Relaxed crystal structures

YTh2Se4 (C2/m), relaxed in r2SCAN+rVV10:
{"group": "C2/m", "cell": {"a": 13.826, "b": 4.092, "c": 7.083, "beta": 101.75}, "sites": [["Y", "2d", 0, 0.5, 0.5], ["Th", "4i", 0.2521, 0, 0.73], ["Se", "4i", 0.1057, 0, 0.3465], ["Se", "4i", 0.3708, 0, 0.1278]]}

ScTh2Te4 (C2/m), relaxed in r2SCAN+rVV10:
{"group": "C2/m", "cell": {"a": 14.906, "b": 4.204, "c": 7.336, "beta": 102.38}, "sites": [["Sc", "2d", 0, 0.5, 0.5], ["Th", "4i", 0.2517, 0, 0.7204], ["Te", "4i", 0.0968, 0, 0.3411], ["Te", "4i", 0.3752, 0, 0.1327]]}

ThAsSe (I4/mmm), relaxed in r2SCAN+rVV10:
{"group": "I4/mmm", "cell": {"a": 4.147, "c": 16.8}, "sites": [["As", "4c", 0, 0.5, 0], ["Th", "4e", 0, 0, 0.1293], ["Se", "4e", 0, 0, 0.3136]]}
